Relaxed structures: SrGa6

In SrGa6, one Ga atom in 24 (3-fold site) was replaced by Si or Hg. All runs used one cell of 28 atoms, in which the atoms and the lattice relaxed.

SrGa6 (P4/mmm), relaxed in HSE06:
{"group": "P4/mmm", "cell": {"a": 4.363, "c": 7.792}, "sites": [["Ga", "2h", 0.5, 0.5, 0.1635], ["Ga", "4i", 0, 0.5, 0.3425], ["Sr", "1a", 0, 0, 0]]}

SrGa6 (P4/mmm), relaxed in HISS:
{"group": "P4/mmm", "cell": {"a": 4.344, "c": 7.725}, "sites": [["Ga", "2h", 0.5, 0.5, 0.1642], ["Ga", "4i", 0, 0.5, 0.3426], ["Sr", "1a", 0, 0, 0]]}

Si substituting for Ga (3-fold site) in SrGa6 (P4/mmm), 1 in 24, relaxed in r2SCAN:
28
Lattice="0 8.7049 0 -8.6754 0 0 4.3377 4.3524 7.7102" pbc="T T T"
Sr 0 4.349 0.012
Sr -4.338 4.356 0.005
Sr -4.338 8.701 0.005
Sr 0 8.708 0.012
Ga -6.516 2.176 1.281
Ga -2.159 2.176 1.281
Ga -6.514 6.529 1.26
Ga -2.161 6.529 1.26
Si 0 2.176 2.547
Ga -6.435 4.364 2.65
Ga -2.24 4.364 2.65
Ga -4.338 6.529 2.628
Ga 0 6.529 2.644
Ga -6.435 8.693 2.65
Ga -2.24 8.693 2.65
Ga -4.338 2.176 2.672
Ga 0 10.881 4.991
Ga -2.082 4.357 5.079
Ga 2.082 4.357 5.079
Ga -4.338 6.529 5.062
Ga 0 6.529 5.088
Ga -2.082 8.7 5.079
Ga 2.082 8.7 5.079
Ga -4.338 10.881 5.101
Ga -2.172 10.881 6.428
Ga 2.172 10.881 6.428
Ga -2.193 6.529 6.451
Ga 2.193 6.529 6.451

Si substituting for Ga (3-fold site) in SrGa6 (P4/mmm), 1 in 24, relaxed in PBEsol:
28
Lattice="0 8.5967 0 -8.5601 0 0 4.2801 4.2984 7.7258" pbc="T T T"
Sr 0 0.005 0.008
Sr -4.28 4.301 0.003
Sr 0 4.293 0.008
Sr -4.28 8.594 0.003
Ga -6.409 6.448 1.249
Ga -2.151 6.448 1.249
Ga -6.407 2.149 1.257
Ga -2.153 2.149 1.257
Si 0 2.149 2.567
Ga -4.28 6.448 2.638
Ga 0 6.448 2.648
Ga -4.28 2.149 2.675
Ga -6.505 4.302 2.654
Ga -2.055 4.302 2.654
Ga -6.505 8.593 2.654
Ga -2.055 8.593 2.654
Ga 0 10.746 5.016
Ga -2.191 4.299 5.089
Ga 2.191 4.299 5.089
Ga -4.28 6.448 5.073
Ga 0 6.448 5.093
Ga -2.191 8.596 5.089
Ga 2.191 8.596 5.089
Ga -4.28 10.746 5.106
Ga -2.144 6.448 6.477
Ga 2.144 6.448 6.477
Ga -2.125 10.746 6.466
Ga 2.125 10.746 6.466

Si substituting for Ga (3-fold site) in SrGa6 (P4/mmm), 1 in 24, relaxed in HSE06:
28
Lattice="0 8.7367 0 -8.7013 0 0 4.3506 4.3683 7.7595" pbc="T T T"
Sr -4.351 4.372 0.007
Sr 0 4.363 0.013
Sr -4.351 8.733 0.007
Sr 0 8.742 0.013
Ga -6.532 2.184 1.28
Ga -2.169 2.184 1.28
Ga -6.531 6.553 1.262
Ga -2.17 6.553 1.262
Si 0 2.184 2.558
Ga -4.351 6.553 2.64
Ga -4.351 2.184 2.692
Ga -6.489 4.376 2.666
Ga -2.212 4.376 2.666
Ga 0 6.553 2.664
Ga -6.489 8.729 2.666
Ga -2.212 8.729 2.666
Ga 0 10.921 5.014
Ga -2.107 4.373 5.115
Ga 2.107 4.373 5.115
Ga -4.351 6.553 5.087
Ga 0 6.553 5.123
Ga -2.107 8.732 5.115
Ga 2.107 8.732 5.115
Ga -4.351 10.921 5.134
Ga -2.199 6.553 6.499
Ga 2.199 6.553 6.499
Ga -2.175 10.921 6.478
Ga 2.175 10.921 6.478

Si substituting for Ga (3-fold site) in SrGa6 (P4/mmm), 1 in 24, relaxed in HISS:
28
Lattice="0 8.6965 0 -8.6585 0 0 4.3293 4.3482 7.6942" pbc="T T T"
Sr 0 4.343 0.013
Sr -4.329 4.353 0.006
Sr -4.329 8.692 0.006
Sr 0 8.702 0.013
Ga -6.501 2.174 1.276
Ga -2.157 2.174 1.276
Ga -6.497 6.522 1.254
Ga -2.161 6.522 1.254
Si 0 2.174 2.54
Ga -6.45 4.361 2.644
Ga -2.209 4.361 2.644
Ga -4.329 6.522 2.622
Ga 0 6.522 2.642
Ga -6.45 8.684 2.644
Ga -2.209 8.684 2.644
Ga -4.329 2.174 2.67
Ga -4.329 6.522 5.049
Ga 0 10.871 4.974
Ga -2.101 4.354 5.068
Ga 2.101 4.354 5.068
Ga 0 6.522 5.079
Ga -2.101 8.691 5.068
Ga 2.101 8.691 5.068
Ga -4.329 10.871 5.09
Ga -2.186 6.522 6.442
Ga 2.186 6.522 6.442
Ga -2.163 10.871 6.416
Ga 2.163 10.871 6.416

Hg substituting for Ga (3-fold site) in SrGa6 (P4/mmm), 1 in 24, relaxed in r2SCAN:
28
Lattice="0 8.6697 0 -8.7628 0 0 4.3814 4.3348 7.8037" pbc="T T T"
Sr 0 0.017 0.01
Sr 0 4.318 0.01
Ga -6.535 2.167 1.236
Ga -2.228 2.167 1.236
Ga -6.621 6.502 1.305
Ga -2.142 6.502 1.305
Ga -4.381 2.167 2.663
Hg 0 2.167 2.701
Ga -6.271 4.321 2.685
Ga -2.491 4.321 2.685
Ga -4.381 6.502 2.669
Ga 0 6.502 2.68
Ga -6.271 8.684 2.685
Ga -2.491 8.684 2.685
Ga -2.071 4.317 5.108
Ga 2.071 4.317 5.108
Ga -4.381 6.502 5.138
Ga 0 6.502 5.109
Ga -2.071 8.688 5.108
Ga 2.071 8.688 5.108
Ga -4.381 10.837 5.132
Ga 0 10.837 5.226
Ga -2.18 6.502 6.495
Ga 2.18 6.502 6.495
Ga -2.213 10.837 6.555
Ga 2.213 10.837 6.555
Sr 0 4.333 7.779
Sr 0 8.672 7.779

Hg substituting for Ga (3-fold site) in SrGa6 (P4/mmm), 1 in 24, relaxed in PBEsol:
28
Lattice="0 8.5507 0 -8.6479 0 0 4.3239 4.2753 7.8219" pbc="T T T"
Ga -6.45 2.138 1.222
Ga -2.198 2.138 1.222
Ga -6.527 6.413 1.283
Ga -2.121 6.413 1.283
Ga -4.324 2.138 2.664
Hg 0 2.138 2.707
Ga -6.25 4.264 2.692
Ga -2.398 4.264 2.692
Ga -4.324 6.413 2.668
Ga 0 6.413 2.694
Ga -6.25 8.562 2.692
Ga -2.398 8.562 2.692
Ga -2.026 4.261 5.123
Ga 2.026 4.261 5.123
Ga -4.324 6.413 5.139
Ga 0 6.413 5.135
Ga -2.026 8.565 5.123
Ga 2.026 8.565 5.123
Ga -4.324 10.688 5.133
Ga 0 10.688 5.239
Ga -2.161 6.413 6.535
Ga 2.161 6.413 6.535
Ga -2.188 10.688 6.586
Ga 2.188 10.688 6.586
Sr 0 4.271 7.81
Sr 4.324 4.287 7.821
Sr 4.324 8.539 7.821
Sr 0 8.555 7.81

Hg substituting for Ga (3-fold site) in SrGa6 (P4/mmm), 1 in 24, relaxed in HSE06:
28
Lattice="0 8.7112 0 -8.7965 0 0 4.3982 4.3556 7.8575" pbc="T T T"
Sr 0 0.015 0.006
Sr 0 4.341 0.006
Ga -6.566 2.178 1.243
Ga -2.231 2.178 1.243
Ga -6.645 6.533 1.307
Ga -2.151 6.533 1.307
Ga -4.398 2.178 2.675
Hg 0 2.178 2.723
Ga -6.313 4.341 2.704
Ga -2.484 4.341 2.704
Ga -4.398 6.533 2.681
Ga 0 6.533 2.705
Ga -6.313 8.726 2.704
Ga -2.484 8.726 2.704
Ga -2.083 4.339 5.145
Ga 2.083 4.339 5.145
Ga -2.083 8.728 5.145
Ga 2.083 8.728 5.145
Ga -4.398 6.533 5.165
Ga 0 6.533 5.15
Ga -4.398 10.889 5.16
Ga 0 10.889 5.257
Ga -2.189 6.533 6.549
Ga 2.189 6.533 6.549
Ga -2.22 10.889 6.603
Ga 2.22 10.889 6.603
Sr 0 4.354 7.837
Sr 0 8.712 7.837

Hg substituting for Ga (3-fold site) in SrGa6 (P4/mmm), 1 in 24, relaxed in HISS:
28
Lattice="0 8.6656 0 -8.7674 0 0 4.3837 4.3328 7.7839" pbc="T T T"
Sr 0 0.012 0.009
Sr 0 4.321 0.009
Ga -6.537 2.166 1.236
Ga -2.231 2.166 1.236
Ga -6.616 6.499 1.301
Ga -2.152 6.499 1.301
Ga -4.384 2.166 2.653
Hg 0 2.166 2.691
Ga -6.341 4.314 2.672
Ga -2.426 4.314 2.672
Ga -4.384 6.499 2.66
Ga 0 6.499 2.676
Ga -6.341 8.685 2.672
Ga -2.426 8.685 2.672
Ga -2.117 4.317 5.102
Ga 2.117 4.317 5.102
Ga -4.384 6.499 5.119
Ga 0 6.499 5.098
Ga -2.117 8.681 5.102
Ga 2.117 8.681 5.102
Ga -4.384 10.832 5.114
Ga 0 10.832 5.207
Ga -2.175 6.499 6.481
Ga 2.175 6.499 6.481
Ga -2.206 10.832 6.537
Ga 2.206 10.832 6.537
Sr 0 4.333 7.766
Sr 0 8.666 7.766
